Relaxed surfaces of LaPt5Ge2 (I4/mmm)

Miller indices refer to the conventional cell with roughly a = 4.2 Å, c = 15.2 Å. A slab's termination, or an adsorbate's site, needn't be the most stable one. Unless it was free, the lattice is the bulk crystal's, which may come from another functional.

A (001) slab (4 Ge, 2 La and 10 Pt atoms), relaxed in r2SCAN:
16
Lattice="4.3123 0 0 0 4.3123 0 0 0 30.2951" pbc="T T F"
Ge 0 0 8.048
Pt 2.156 0 9.317
Pt 0 2.156 9.317
Pt 0 0 11.45
La 2.156 2.156 11.397
Pt 2.156 0 13.635
Pt 0 2.156 13.635
Ge 0 0 15.063
Ge 2.156 2.156 15.232
Pt 2.156 0 16.66
Pt 0 2.156 16.66
Pt 2.156 2.156 18.845
La 0 0 18.898
Pt 2.156 0 20.978
Pt 0 2.156 20.978
Ge 2.156 2.156 22.248

A (001) slab (16 Ge, 8 La and 40 Pt atoms), relaxed in r2SCAN:
64
Lattice="6.0985 0 0 0 12.1969 0 0 0 30.2951" pbc="T T F"
Ge 0.005 0.303 7.692
Ge 3.054 3.046 7.733
Ge 0.005 5.788 7.692
Pt 1.568 1.611 9.133
Pt 4.54 1.611 9.133
Pt 1.568 4.481 9.133
Pt 4.54 4.481 9.133
Pt 1.447 7.282 9.11
Pt 4.661 7.282 9.11
Pt 1.447 11.006 9.11
Pt 4.661 11.006 9.11
Ge 3.054 9.144 9.235
La 0.005 9.144 11.083
La 0.005 3.046 11.243
La 3.054 0.01 11.314
Pt 3.054 3.046 11.328
La 3.054 6.082 11.314
Pt 0.005 0.009 11.371
Pt 0.005 6.083 11.371
Pt 3.054 9.144 11.755
Pt 1.6 1.644 13.474
Pt 4.508 1.644 13.474
Pt 1.6 4.448 13.474
Pt 4.508 4.448 13.474
Pt 1.393 7.643 13.604
Pt 4.715 7.643 13.604
Pt 1.393 10.645 13.604
Pt 4.715 10.645 13.604
Ge 0.005 0.301 14.737
Ge 0.005 5.791 14.737
Ge 3.054 6.243 14.839
Ge 3.054 12.045 14.839
Ge 3.054 9.144 15.071
Ge 3.054 3.046 15.173
Ge 0.005 9.144 15.302
Pt 1.65 1.194 16.449
Pt 4.459 1.194 16.449
Pt 1.65 4.898 16.449
Pt 4.459 4.898 16.449
Pt 1.537 7.697 16.692
Pt 4.572 7.697 16.692
Pt 1.537 10.591 16.692
Pt 4.572 10.591 16.692
Ge 0.005 3.046 17.165
Pt 0.005 9.144 18.717
Pt 3.054 0.011 18.767
La 3.054 3.046 18.849
Pt 3.054 6.081 18.767
La 0.005 0.147 18.902
La 0.005 5.945 18.902
La 3.054 9.144 18.991
Pt 0.005 3.046 19.541
Pt 1.606 7.307 21.002
Pt 4.502 7.307 21.002
Pt 1.606 10.981 21.002
Pt 4.502 10.981 21.002
Pt 1.638 1.602 21.234
Pt 4.471 1.602 21.234
Pt 1.638 4.489 21.234
Pt 4.471 4.489 21.234
Ge 0.005 9.144 21.232
Ge 0.005 3.046 22.522
Ge 3.054 0.05 22.597
Ge 3.054 6.042 22.597
